Relaxed point defects in Y2Ge2O7 (Fd-3m)

Each is one defect in a periodic cell, named by the atoms that it adds and removes. Nearby atoms may have rearranged, and its site needn't be the most stable one. Unless it was free, the lattice is the bulk crystal's, which may come from another functional.

N in place of one O atom (Ge16NO55Y16, charge +1, atomic moments summing to 1.4 μB), loosely relaxed in r2SCAN:
88
Lattice="0 9.9153 0 -9.9153 0 0 0 0 9.9153" pbc="T T T"
Y -9.913 0.002 0.003
Ge -2.47 2.482 -0.001
Ge -0.014 4.974 0.001
Ge -7.44 7.437 0.002
Y -2.463 7.419 -0.001
O -1.234 3.719 0.764
O -6.205 8.701 0.773
O -8.615 1.241 1.241
N -5.45 1.24 1.243
O -1.715 1.241 1.243
O -8.683 4.208 1.233
O -6.675 6.198 1.243
O -3.718 6.198 1.242
O -0.77 6.198 1.243
O -3.71 9.145 1.232
O -3.712 3.25 1.251
O -8.68 8.188 1.253
O -6.207 3.692 1.713
O -1.232 8.677 1.721
Y -9.914 2.48 2.48
Ge -7.441 4.959 2.481
Y -2.462 4.975 2.486
Y -4.955 7.435 2.484
Ge -0.013 7.422 2.484
Ge -2.468 9.913 2.484
Ge -4.933 2.572 2.575
Y -7.583 9.827 2.57
O -8.679 6.194 3.243
O -3.71 1.25 3.25
O -1.232 0.761 3.721
O -6.207 1.71 3.697
O -8.201 3.712 3.714
O -1.236 3.715 3.717
O -6.196 5.711 3.719
O -1.245 6.674 3.722
O -9.171 8.662 3.735
O -6.204 8.675 3.725
O -3.242 8.681 3.717
O -4.165 3.754 3.753
O -8.681 1.23 4.208
O -3.727 6.209 4.203
Y -4.954 0.001 4.965
Ge -7.44 2.48 4.961
Y -2.463 2.485 4.978
Ge -4.958 4.974 4.976
Y -0.005 4.957 4.959
Y -7.426 7.423 4.976
Ge -2.484 7.436 4.961
Ge -0.012 9.914 4.976
O -6.196 3.717 5.712
O -1.244 8.675 5.724
O -6.676 1.241 6.201
O -3.717 1.242 6.199
O -0.77 1.24 6.199
O -8.679 3.241 6.197
O -3.726 4.202 6.209
O -8.681 6.195 6.199
O -5.736 6.197 6.201
O -1.72 6.198 6.201
O -3.726 8.194 6.19
O -8.679 9.154 6.204
O -1.244 3.721 6.674
O -6.195 8.679 6.688
Ge -7.441 0.001 7.439
Y -4.955 2.484 7.435
Ge -0.014 2.482 7.423
Y -7.424 4.969 7.429
Ge -2.483 4.958 7.439
Ge -4.958 7.422 7.424
Y -0.003 7.437 7.438
Y -2.463 9.914 7.42
O -8.682 1.251 8.191
O -3.725 6.189 8.196
O -4.164 8.644 8.644
O -6.206 0.771 8.704
O -1.233 1.718 8.679
O -9.173 3.733 8.665
O -6.203 3.722 8.678
O -3.241 3.715 8.682
O -1.244 5.724 8.676
O -6.195 6.686 8.681
O -8.2 8.684 8.686
O -1.236 8.681 8.682
O -3.711 1.232 9.147
O -8.679 6.201 9.158
Y -7.578 2.569 9.83
Ge -4.931 9.825 9.826
Y -4.955 4.962 9.914

N in place of one O atom (Ge16NO55Y16, charge +3), loosely relaxed in r2SCAN:
88
Lattice="0 9.9153 0 -9.9153 0 0 0 0 9.9153" pbc="T T T"
Ge -7.454 7.459 0.004
O -1.264 3.709 0.745
O -6.18 8.833 0.827
O -8.574 1.243 1.243
O -1.617 1.167 1.169
O -8.718 4.229 1.227
O -3.737 6.139 1.232
O -0.778 6.176 1.243
O -6.69 6.253 1.248
O -3.664 9.089 1.185
O -3.63 2.91 1.258
O -8.675 8.177 1.257
O -6.292 3.757 1.625
O -1.203 8.622 1.687
N -4.339 1.783 1.786
Ge -2.382 9.83 2.424
Y -0.005 2.461 2.462
Ge -7.527 5.032 2.467
Y -2.43 5.004 2.487
Y -4.947 7.448 2.476
Ge -0.025 7.402 2.479
Y -7.618 9.777 2.568
Ge -5.414 2.832 2.832
O -3.639 1.247 2.913
O -8.718 6.201 3.268
O -1.266 0.743 3.712
O -8.172 3.681 3.682
O -1.245 3.704 3.705
O -6.21 5.688 3.696
O -1.278 6.662 3.702
O -9.201 8.649 3.732
O -6.217 8.653 3.733
O -3.244 8.705 3.71
O -6.294 1.626 3.757
O -4.228 3.753 3.757
O -8.719 1.224 4.231
O -3.747 6.206 4.204
Ge -7.527 2.465 5.033
Y -2.427 2.485 5.004
Ge -4.982 5.013 5.015
Y -0.046 4.966 4.97
Y -7.463 7.424 4.979
Ge -2.497 7.433 4.953
Y -4.996 9.819 5.046
Ge -0.032 9.897 4.978
O -6.212 3.696 5.691
O -1.255 8.658 5.719
O -3.734 1.232 6.139
O -0.779 1.239 6.179
O -8.718 3.265 6.203
O -3.749 4.202 6.21
O -8.706 6.189 6.191
O -5.774 6.211 6.213
O -1.741 6.186 6.189
O -3.748 8.179 6.176
O -8.684 9.148 6.208
O -6.689 1.247 6.254
O -1.278 3.699 6.665
O -6.192 8.701 6.715
Y -4.946 2.475 7.448
Ge -0.026 2.476 7.405
Y -7.461 4.977 7.425
Ge -2.497 4.951 7.435
Ge -4.965 7.425 7.426
Y -0.023 7.431 7.433
Y -2.461 9.891 7.391
Ge -7.453 0.003 7.461
O -8.675 1.255 8.178
O -3.748 6.175 8.18
O -1.205 1.684 8.624
O -9.201 3.731 8.65
O -4.164 8.625 8.626
O -6.217 3.73 8.654
O -3.246 3.709 8.71
O -1.256 5.717 8.66
O -6.193 6.714 8.701
O -8.182 8.691 8.693
O -1.242 8.678 8.68
O -6.179 0.823 8.833
O -3.666 1.184 9.092
O -8.685 6.206 9.151
Ge -2.383 2.422 9.832
Y -7.619 2.566 9.778
Y -4.999 5.045 9.818
Ge -4.846 9.821 9.823
Ge -0.033 4.975 9.899
Y -2.461 7.39 9.892
Y -9.883 9.899 9.901

N in place of one O atom (Ge16NO55Y16, atomic moments summing to 0.7 μB), loosely relaxed in r2SCAN:
88
Lattice="0 9.9153 0 -9.9153 0 0 0 0 9.9153" pbc="T T T"
Y -4.96 4.954 0.003
Ge -7.433 7.437 -0.001
O -1.227 3.717 0.757
O -6.189 8.663 0.767
O -8.7 1.239 1.236
N -5.675 1.235 1.241
O -1.726 1.239 1.236
O -3.694 3.26 1.237
O -8.677 4.198 1.234
O -6.676 6.196 1.236
O -3.72 6.197 1.237
O -0.762 6.197 1.237
O -8.677 8.195 1.239
O -3.696 9.134 1.238
O -6.19 3.726 1.704
O -1.228 8.677 1.715
Ge -4.936 2.491 2.489
Y -0.01 2.481 2.478
Ge -7.433 4.956 2.474
Y -2.477 4.963 2.477
Y -4.961 7.44 2.471
Ge -0.001 7.432 2.478
Y -7.497 9.896 2.495
Ge -2.47 9.908 2.483
O -8.675 6.193 3.237
O -3.694 1.239 3.258
O -1.227 0.76 3.714
O -6.188 1.709 3.728
O -8.194 3.713 3.711
O -4.185 3.723 3.719
O -1.241 3.722 3.72
O -6.195 5.716 3.716
O -1.237 6.674 3.717
O -9.154 8.669 3.722
O -6.203 8.682 3.71
O -3.24 8.672 3.718
O -8.676 1.236 4.196
O -3.717 6.197 4.193
Y -4.96 0.005 4.951
Ge -7.433 2.476 4.955
Y -2.478 2.48 4.96
Y -9.914 4.96 4.956
Ge -4.954 4.96 4.957
Y -7.428 7.434 4.956
Ge -2.479 7.435 4.956
Ge -0.001 9.913 4.96
O -6.195 3.72 5.715
O -1.238 8.674 5.717
O -6.676 1.24 6.196
O -3.719 1.24 6.193
O -0.762 1.239 6.194
O -8.675 3.241 6.191
O -3.718 4.196 6.194
O -8.672 6.197 6.193
O -5.721 6.197 6.194
O -1.716 6.197 6.194
O -3.717 8.198 6.195
O -8.675 9.153 6.198
O -1.237 3.72 6.671
O -6.196 8.674 6.675
Ge -7.434 0.002 7.435
Y -2.479 -0.001 7.427
Y -4.96 2.473 7.437
Ge -0.002 2.48 7.428
Y -7.427 4.96 7.43
Ge -2.48 4.959 7.432
Y -9.914 7.435 7.431
Ge -4.955 7.434 7.431
O -8.677 1.242 8.192
O -3.717 6.197 8.195
O -6.19 0.771 8.663
O -1.228 1.718 8.673
O -9.154 3.724 8.666
O -6.203 3.712 8.68
O -3.24 3.721 8.669
O -1.237 5.72 8.671
O -6.196 6.676 8.671
O -8.195 8.68 8.677
O -4.185 8.671 8.668
O -1.242 8.672 8.67
O -3.695 1.239 9.13
O -8.675 6.2 9.15
Y -7.502 2.499 9.891
Ge -2.47 2.485 9.905
Ge -0.001 4.963 9.91
Y -2.479 7.43 9.912
Ge -4.938 9.902 9.899
Y -0.009 9.913 9.911

N in place of one O atom (Ge16NO55Y16, charge +2, atomic moments summing to 0.8 μB), loosely relaxed in r2SCAN:
88
Lattice="0 9.9153 0 -9.9153 0 0 0 0 9.9153" pbc="T T T"
Ge -0.032 4.976 0.009
Y -2.473 7.422 0
Ge -7.44 7.475 0.02
Y -9.897 9.9 0.009
O -1.38 3.722 0.78
O -6.196 8.837 0.809
O -4.06 2.68 0.904
N -4.974 1.67 1.062
O -1.732 1.235 1.222
O -8.719 4.204 1.249
O -3.726 6.143 1.25
O -3.696 9.15 1.233
O -8.612 1.245 1.255
O -6.676 6.236 1.252
O -0.771 6.199 1.258
O -8.678 8.199 1.263
O -1.229 8.676 1.734
O -6.219 3.726 1.781
Ge -2.481 0.003 2.491
Y -0.025 2.479 2.473
Ge -7.46 4.976 2.507
Ge -0.008 7.435 2.489
Y -4.962 7.462 2.472
Y -2.394 5.105 2.569
Y -7.607 9.81 2.587
Ge -5.107 2.538 2.764
O -3.755 1.267 3.298
O -8.688 6.202 3.255
O -1.248 0.76 3.714
O -6.309 1.628 3.719
O -8.212 3.711 3.733
O -1.236 3.727 3.724
O -4.158 3.783 3.657
O -6.202 5.732 3.735
O -1.24 6.685 3.736
O -9.175 8.662 3.747
O -6.21 8.665 3.732
O -3.242 8.679 3.721
O -8.72 1.244 4.228
O -3.724 6.218 4.215
Ge -7.486 2.475 4.997
Y -2.453 2.465 4.97
Y -9.91 4.946 4.984
Ge -4.965 4.992 4.977
Y -7.424 7.425 4.993
Ge -2.482 7.442 4.978
Y -4.949 9.87 4.989
Ge -0.013 9.912 4.986
O -6.174 3.69 5.67
O -1.23 8.661 5.718
O -6.677 1.246 6.215
O -3.716 1.232 6.174
O -0.762 1.245 6.193
O -8.669 3.265 6.225
O -3.72 4.196 6.179
O -8.68 6.196 6.21
O -5.738 6.191 6.225
O -1.722 6.196 6.208
O -3.724 8.189 6.199
O -8.673 9.159 6.218
O -1.241 3.709 6.688
O -6.188 8.683 6.707
Ge -9.901 2.48 7.418
Y -4.944 2.471 7.423
Y -7.44 4.975 7.445
Ge -2.482 4.953 7.434
Ge -4.957 7.428 7.438
Y -2.445 9.874 7.374
Ge -7.426 0.011 7.454
Y -9.908 7.433 7.458
O -8.641 1.267 8.191
O -3.74 6.167 8.193
O -6.175 0.8 8.736
O -1.137 1.684 8.664
O -9.185 3.727 8.694
O -6.203 3.722 8.673
O -3.237 3.704 8.684
O -1.25 5.721 8.684
O -6.195 6.703 8.709
O -4.173 8.607 8.678
O -8.187 8.697 8.7
O -1.233 8.672 8.692
O -3.582 1.131 8.944
O -8.677 6.207 9.175
Ge -2.403 2.396 9.772
Y -7.563 2.555 9.843
Ge -4.855 9.896 9.821
Y -5.018 5.046 9.863

N in place of one O atom (Ge32NO111Y32, charge -1), loosely relaxed in r2SCAN:
176
Lattice="-9.9153 0 9.9153 0 9.9153 9.9153 -9.9153 9.9153 0" pbc="T T T"
Y -4.956 4.956 -0.001
Ge -7.433 7.43 0.002
O -1.721 1.24 1.24
O -3.716 3.24 1.238
O -6.676 6.174 1.234
O -8.678 8.194 1.235
Ge -4.953 2.478 2.478
Ge -7.433 4.953 2.479
Ge -9.911 7.44 2.481
Ge -12.391 9.915 2.479
O -3.716 1.238 3.24
O -8.674 6.191 3.239
O -4.192 3.717 3.717
O -1.239 3.724 3.723
O -6.194 5.717 3.716
O -9.163 8.659 3.735
O -6.19 8.673 3.721
O -11.155 10.677 3.719
O -3.713 6.193 4.197
O -8.678 11.159 4.2
Y -4.956 -0.001 4.956
Ge -7.433 2.479 4.953
Ge -4.956 4.958 4.958
Ge -12.391 7.437 4.957
Y -7.442 7.442 4.951
Ge -2.478 7.435 4.958
Ge -9.911 9.914 4.955
Y -12.391 12.393 4.961
Ge -7.431 12.392 4.963
O -6.194 3.716 5.716
O -11.153 8.675 5.721
O -6.675 1.234 6.174
O -8.674 3.239 6.191
O -3.713 4.197 6.192
O -11.631 6.198 6.198
O -8.678 6.197 6.197
O -5.716 6.197 6.196
O -1.712 6.198 6.197
O -13.63 8.202 6.198
O -3.712 8.196 6.201
O -8.675 9.156 6.203
O -13.63 11.152 6.19
O -10.674 11.156 6.198
O -6.675 11.161 6.221
O -8.673 13.158 6.197
O -6.194 8.677 6.677
O -11.149 13.635 6.674
Ge -7.433 0.002 7.43
Ge -9.911 2.481 7.44
Ge -12.391 4.957 7.437
Y -7.442 4.951 7.442
Ge -2.478 4.959 7.435
Ge -14.869 7.444 7.444
Y -9.917 7.438 7.438
Ge -4.956 7.436 7.436
Y -12.4 9.917 7.447
Ge -7.432 9.915 7.441
Y -14.872 12.382 7.441
Ge -9.908 12.394 7.436
Y -4.956 12.395 7.438
O -8.678 1.235 8.194
O -13.63 6.198 8.202
O -3.712 6.202 8.196
O -8.669 11.156 8.203
O -16.095 10.666 8.619
O -9.163 3.735 8.659
O -6.19 3.722 8.672
O -11.153 5.721 8.675
O -6.194 6.677 8.677
O -14.112 8.685 8.685
O -11.151 8.68 8.679
O -8.196 8.678 8.678
O -4.192 8.677 8.677
O -1.239 8.671 8.67
O -6.193 10.677 8.682
O -11.135 11.637 8.68
O -13.149 13.639 8.669
O -9.143 13.637 8.673
O -6.196 13.632 8.678
O -11.149 15.635 8.674
O -13.597 11.155 9.125
O -8.675 6.203 9.156
O -3.717 11.156 9.153
O -8.675 16.112 9.151
Ge -12.391 2.479 9.915
Ge -9.911 4.955 9.914
Y -12.4 7.447 9.917
Ge -7.432 7.441 9.915
Y -19.825 9.912 9.912
Y -9.913 9.918 9.918
Ge -4.954 9.916 9.916
Y -17.297 12.359 9.95
Ge -12.388 12.399 9.91
Y -7.435 12.393 9.916
Y -14.871 14.868 9.927
Ge -9.91 14.873 9.915
Y -12.391 17.348 9.916
Ge -14.88 9.958 9.958
O -11.155 3.719 10.677
O -16.095 8.619 10.666
O -6.193 8.682 10.677
O -11.135 13.629 10.672
O -8.678 4.2 11.159
O -13.631 6.19 11.152
O -10.674 6.198 11.156
O -6.675 6.221 11.161
O -8.669 8.203 11.156
O -13.597 9.125 11.155
O -3.717 9.153 11.156
O -18.621 11.154 11.154
N -15.669 11.154 11.154
O -11.627 11.155 11.155
O -8.671 11.154 11.155
O -5.716 11.155 11.154
O -13.596 13.184 11.155
O -8.671 14.106 11.154
O -13.631 16.119 11.158
O -10.674 16.112 11.153
O -11.135 8.68 11.637
O -6.194 13.626 11.632
O -16.094 13.69 11.642
O -11.157 18.589 11.632
Y -12.391 4.961 12.393
Ge -7.431 4.964 12.392
Y -14.872 7.442 12.382
Ge -9.908 7.437 12.394
Y -4.956 7.438 12.395
Y -17.297 9.95 12.359
Ge -12.388 9.91 12.399
Y -7.435 9.916 12.393
Y -19.824 12.397 12.397
Ge -14.879 12.35 12.35
Y -9.913 12.391 12.391
Y -12.401 14.863 12.393
O -8.673 6.198 13.158
O -13.596 11.155 13.184
O -11.149 6.674 13.635
O -13.149 8.669 13.638
O -9.143 8.673 13.637
O -6.196 8.678 13.632
O -11.135 10.672 13.629
O -6.194 11.632 13.626
O -18.108 13.638 13.637
O -14.113 13.625 13.625
O -11.151 13.631 13.63
O -8.197 13.63 13.63
O -16.113 15.647 13.642
O -11.154 16.588 13.634
O -13.154 18.59 13.633
O -16.094 11.642 13.69
O -8.671 11.154 14.106
O -13.631 16.112 14.108
Y -14.871 9.927 14.867
Ge -9.91 9.915 14.872
Y -12.4 12.393 14.863
Y -19.822 14.875 14.875
Ge -14.869 14.867 14.867
Y -9.917 14.871 14.871
Y -17.342 17.349 14.876
O -11.149 8.674 15.635
O -16.113 13.642 15.647
O -8.675 9.151 16.111
O -13.631 11.157 16.119
O -10.674 11.153 16.111
O -13.631 14.108 16.112
O -18.584 16.112 16.112
O -15.625 16.113 16.113
O -11.154 13.634 16.588
O -16.114 18.582 16.577
Y -12.391 9.916 17.348
Y -17.342 14.876 17.349
Y -19.823 17.35 17.35
O -11.157 11.632 18.589
O -13.154 13.633 18.59
O -16.114 16.578 18.582
O -18.11 18.585 18.586

Ti in place of one Ge atom (Ge15O56TiY16), loosely relaxed in r2SCAN:
88
Lattice="0 9.9153 0 -9.9153 0 0 0 0 9.9153" pbc="T T T"
Ge -4.958 0.001 -0.001
Ge -2.478 2.478 0
Y -2.476 7.439 0.001
O -1.239 3.718 0.761
O -6.198 8.677 0.762
O -8.676 1.24 1.238
O -5.725 1.234 1.235
O -1.715 1.239 1.238
O -3.722 3.235 1.228
O -8.681 4.192 1.235
O -6.681 6.194 1.228
O -3.719 6.197 1.24
O -0.763 6.198 1.238
O -8.677 8.2 1.238
O -3.718 9.152 1.238
O -6.2 3.716 1.714
O -1.239 8.677 1.716
Ge -2.479 0.001 2.477
Ge -4.957 2.465 2.464
Y -0.004 2.479 2.479
Ge -7.451 4.959 2.464
Y -2.475 4.954 2.474
Y -4.961 7.442 2.474
Ge 0 7.438 2.477
Y -7.437 9.913 2.478
O -3.722 1.228 3.235
O -8.687 6.194 3.234
O -1.238 0.762 3.716
O -6.199 1.714 3.715
O -8.201 3.716 3.715
O -4.182 3.686 3.686
O -1.24 3.72 3.719
O -6.228 5.733 3.687
O -1.229 6.679 3.72
O -9.153 8.677 3.716
O -6.197 8.674 3.719
O -3.236 8.687 3.72
O -8.68 1.235 4.19
O -3.687 6.228 4.183
Y -4.959 -0.001 4.956
Ge 0 0.001 4.957
Ge -7.45 2.465 4.958
Y -2.475 2.478 4.954
Ti -4.958 4.959 4.956
Y 0 4.957 4.956
Y -7.441 7.442 4.957
Ge -2.464 7.452 4.955
O -6.229 3.688 5.732
O -1.235 8.68 5.723
O -6.68 1.228 6.193
O -3.719 1.242 6.195
O -0.764 1.238 6.198
O -8.687 3.235 6.193
O -3.687 4.182 6.227
O -8.675 6.196 6.196
O -5.732 6.229 6.227
O -1.715 6.199 6.198
O -3.716 8.2 6.199
O -8.677 9.152 6.197
O -1.228 3.721 6.679
O -6.194 8.687 6.679
Ge -7.438 0 7.437
Y -2.476 0.002 7.438
Y -4.96 2.477 7.441
Ge 0 2.478 7.437
Y -7.44 4.954 7.439
Y -9.914 7.439 7.439
Ge -2.464 4.955 7.451
Ge -4.96 7.452 7.451
O -8.677 1.238 8.199
O -3.717 6.199 8.198
O -6.198 0.762 8.676
O -1.239 1.717 8.676
O -9.153 3.718 8.676
O -6.197 3.72 8.674
O -3.236 3.721 8.686
O -1.235 5.725 8.679
O -6.194 6.679 8.686
O -8.2 8.677 8.676
O -4.191 8.681 8.68
O -1.24 8.676 8.676
O -3.717 1.239 9.151
O -8.677 6.198 9.152
Y 0 0 9.914
Y -7.436 2.48 9.91
Y -4.959 4.956 9.914
Ge 0 4.958 9.914
Ge -7.438 7.438 9.914

Ti in place of one Ge atom (Ge15O56TiY16, charge +2), loosely relaxed in r2SCAN:
88
Lattice="0 9.9153 0 -9.9153 0 0 0 0 9.9153" pbc="T T T"
Ge -2.488 2.482 0.009
Ge -0.016 4.957 0.001
Ge -7.432 7.426 0.009
Y -2.459 7.455 0.027
Ge -4.958 9.897 0.001
Y -0.002 9.912 0.02
O -1.278 3.741 0.762
O -6.172 8.635 0.762
O -5.751 1.155 1.235
O -8.759 4.162 1.235
O -3.712 6.201 1.22
O -8.68 1.234 1.258
O -1.721 1.252 1.256
O -3.749 3.243 1.258
O -6.672 6.165 1.256
O -0.733 6.195 1.275
O -8.662 8.193 1.255
O -3.718 9.182 1.275
O -6.318 3.596 1.545
O -1.233 8.681 1.742
Ge -5.051 2.426 2.363
Ge -7.488 4.863 2.363
Y -2.414 5.018 2.448
Y -4.896 7.5 2.449
Ge -2.467 0.037 2.493
Y -0.025 2.471 2.477
Ge -9.877 7.447 2.493
Y -7.443 9.888 2.477
O -3.715 1.414 3.281
O -8.501 6.199 3.28
O -4.721 4.145 3.409
O -5.767 5.198 3.403
O -1.234 0.767 3.739
O -6.207 1.725 3.702
O -8.188 3.707 3.702
O -1.301 3.721 3.737
O -1.172 6.682 3.739
O -6.192 8.614 3.737
O -9.147 8.679 3.739
O -3.232 8.742 3.739
O -8.683 1.232 4.204
O -3.662 6.25 4.235
Y -4.954 0.023 4.947
Y -9.892 4.959 4.948
Ge -9.911 0.002 4.969
Ge -7.449 2.465 4.964
Ge -2.449 7.464 4.984
Y -2.307 2.378 5.07
Y -7.535 7.607 5.07
Ti -4.888 5.027 5.221
O -6.198 3.717 5.727
O -1.228 8.686 5.739
O -6.678 1.241 6.198
O -3.707 1.226 6.208
O -0.742 1.229 6.225
O -8.673 3.236 6.198
O -3.615 4.099 6.176
O -8.688 6.206 6.208
O -1.703 6.194 6.219
O -5.815 6.301 6.175
O -3.72 8.211 6.218
O -8.684 9.172 6.225
O -1.193 3.729 6.707
O -6.185 8.721 6.707
Ge -7.437 0.011 7.466
Y -4.965 2.43 7.464
Ge -9.903 2.476 7.466
Y -7.482 4.947 7.464
Ge -2.425 4.957 7.477
Y -0.01 7.424 7.472
Ge -4.957 7.489 7.477
Y -2.49 9.905 7.472
O -3.751 6.163 8.141
O -8.684 1.23 8.206
O -6.204 3.709 8.646
O -6.19 0.755 8.68
O -1.241 1.722 8.693
O -9.159 3.724 8.68
O -3.24 3.72 8.675
O -1.246 5.746 8.714
O -6.194 6.674 8.674
O -8.192 8.672 8.693
O -4.168 8.668 8.713
O -1.237 8.677 8.694
O -3.728 1.238 9.175
O -8.676 6.187 9.174
Y -7.473 2.44 9.857
Y -4.966 4.948 9.895

Ti in place of one Ge atom (Ge15O56TiY16, charge -2, atomic moments summing to 1.8 μB), loosely relaxed in r2SCAN:
88
Lattice="0 9.9153 0 -9.9153 0 0 0 0 9.9153" pbc="T T T"
Ge -4.958 0 -0.001
Y -7.431 2.485 0.006
Ge -2.477 2.476 -0.001
Ge 0 4.958 -0.001
Ge -7.439 7.439 -0.001
O -1.231 3.712 0.771
O -6.204 8.685 0.771
O -8.677 1.239 1.237
O -5.725 1.246 1.244
O -1.704 1.24 1.239
O -3.727 3.239 1.213
O -8.669 4.191 1.244
O -6.677 6.189 1.213
O -3.717 6.199 1.224
O -0.768 6.206 1.227
O -8.676 8.212 1.239
O -3.71 9.148 1.227
O -6.189 3.726 1.732
O -1.241 8.675 1.707
Y -7.431 0.006 2.482
Ge -2.477 0.001 2.474
Y -9.91 2.484 2.482
Ge -4.939 2.478 2.478
Ge -7.437 4.977 2.478
Y -2.492 4.956 2.49
Y -4.96 7.424 2.49
Ge 0 7.438 2.474
O -3.725 1.213 3.235
O -8.702 6.19 3.235
O -1.232 0.768 3.711
O -6.187 1.727 3.727
O -8.188 3.729 3.727
O -4.096 3.662 3.664
O -1.228 3.717 3.718
O -6.254 5.82 3.665
O -1.214 6.678 3.723
O -9.147 8.684 3.711
O -6.199 8.689 3.718
O -3.237 8.702 3.723
O -3.665 6.251 4.09
O -8.67 1.245 4.188
Ge -2.48 7.436 4.938
Y -4.959 -0.001 4.956
Ge 0 0 4.957
Ge -7.437 2.479 4.977
Y -2.491 2.492 4.956
Ti -4.958 4.958 4.957
Y -0.001 4.957 4.956
Y -7.423 7.425 4.956
O -1.245 8.671 5.724
O -6.251 3.664 5.822
O -6.678 1.214 6.191
O -3.718 1.227 6.196
O -0.77 1.232 6.203
O -8.702 3.238 6.191
O -3.662 4.095 6.249
O -8.688 6.198 6.196
O -1.726 6.187 6.187
O -5.821 6.254 6.249
O -3.729 8.189 6.187
O -8.684 9.146 6.203
O -1.214 3.725 6.68
O -6.191 8.702 6.68
Ge -7.439 0 7.439
Y -4.958 2.493 7.426
Ge 0 2.476 7.439
Ge -2.479 4.939 7.435
Y -7.421 4.957 7.427
Ge -4.977 7.437 7.435
Y -0.007 7.433 7.433
Y -2.482 9.908 7.433
O -8.675 1.241 8.208
O -3.727 6.189 8.183
O -6.206 0.767 8.686
O -1.24 1.705 8.675
O -9.149 3.71 8.686
O -6.199 3.716 8.69
O -3.237 3.727 8.701
O -1.247 5.724 8.67
O -6.189 6.678 8.701
O -8.211 8.676 8.675
O -4.191 8.669 8.67
O -1.239 8.676 8.677
O -3.712 1.231 9.142
O -8.684 6.204 9.142
Y -0.001 -0.001 9.913
Y -4.96 4.956 9.913
Y -2.484 7.433 9.906

Ti in place of one Ge atom (Ge15O56TiY16, charge -1, atomic moments summing to 0.9 μB), relaxed in r2SCAN:
88
Lattice="0 9.9153 0 -9.9153 0 0 0 0 9.9153" pbc="T T T"
Ge -4.958 0 -0.001
Y 0 0 -0.001
Y -7.431 2.485 0.006
Ge -2.478 2.478 -0.001
Y -4.958 4.958 -0.001
Ge 0 4.958 -0.001
Ge -7.438 7.438 -0.001
O -1.229 3.712 0.765
O -6.204 8.687 0.764
O -8.675 1.241 1.239
O -5.715 1.242 1.242
O -1.712 1.24 1.239
O -3.722 3.231 1.21
O -8.673 4.2 1.242
O -6.685 6.193 1.211
O -3.72 6.196 1.229
O -0.766 6.204 1.228
O -8.676 8.203 1.239
O -3.712 9.15 1.228
O -6.188 3.727 1.729
O -1.239 8.677 1.712
Y -7.431 0.007 2.484
Ge -2.478 0 2.477
Y -9.909 2.485 2.484
Ge -4.936 2.477 2.476
Ge -7.439 4.979 2.477
Y -2.493 4.957 2.492
Y -4.958 7.423 2.492
Ge 0 7.438 2.477
O -3.723 1.211 3.23
O -8.705 6.193 3.23
O -1.229 0.766 3.711
O -6.189 1.729 3.726
O -8.187 3.727 3.727
O -4.111 3.668 3.667
O -1.23 3.72 3.719
O -6.248 5.805 3.667
O -1.211 6.685 3.721
O -9.15 8.687 3.711
O -6.196 8.686 3.719
O -3.231 8.705 3.721
O -3.668 6.249 4.11
O -8.673 1.242 4.199
Ge -2.477 7.438 4.935
Y -4.958 0 4.957
Ge 0 0 4.957
Ge -7.438 2.477 4.979
Y -2.493 2.493 4.957
Ti -4.958 4.958 4.957
Y -0.001 4.958 4.957
Y -7.423 7.423 4.957
O -1.243 8.673 5.715
O -6.248 3.667 5.804
O -6.685 1.211 6.192
O -3.72 1.23 6.194
O -0.766 1.229 6.203
O -8.705 3.231 6.193
O -3.667 4.111 6.247
O -8.686 6.196 6.194
O -5.805 6.248 6.247
O -1.73 6.188 6.187
O -3.727 8.186 6.187
O -8.687 9.15 6.203
O -1.211 3.722 6.684
O -6.193 8.704 6.684
Ge -7.438 0 7.437
Y -4.958 2.493 7.422
Ge 0 2.478 7.437
Ge -2.477 4.936 7.438
Y -7.423 4.958 7.422
Ge -4.98 7.438 7.437
Y -0.008 7.431 7.43
Y -2.485 9.908 7.429
O -8.677 1.239 8.202
O -3.728 6.188 8.185
O -6.204 0.766 8.686
O -1.24 1.712 8.675
O -9.15 3.712 8.686
O -6.196 3.72 8.685
O -3.231 3.722 8.703
O -1.242 5.715 8.672
O -6.193 6.685 8.703
O -8.203 8.676 8.675
O -4.2 8.673 8.672
O -1.241 8.675 8.675
O -3.712 1.229 9.149
O -8.687 6.204 9.149
Y -2.485 7.431 9.908
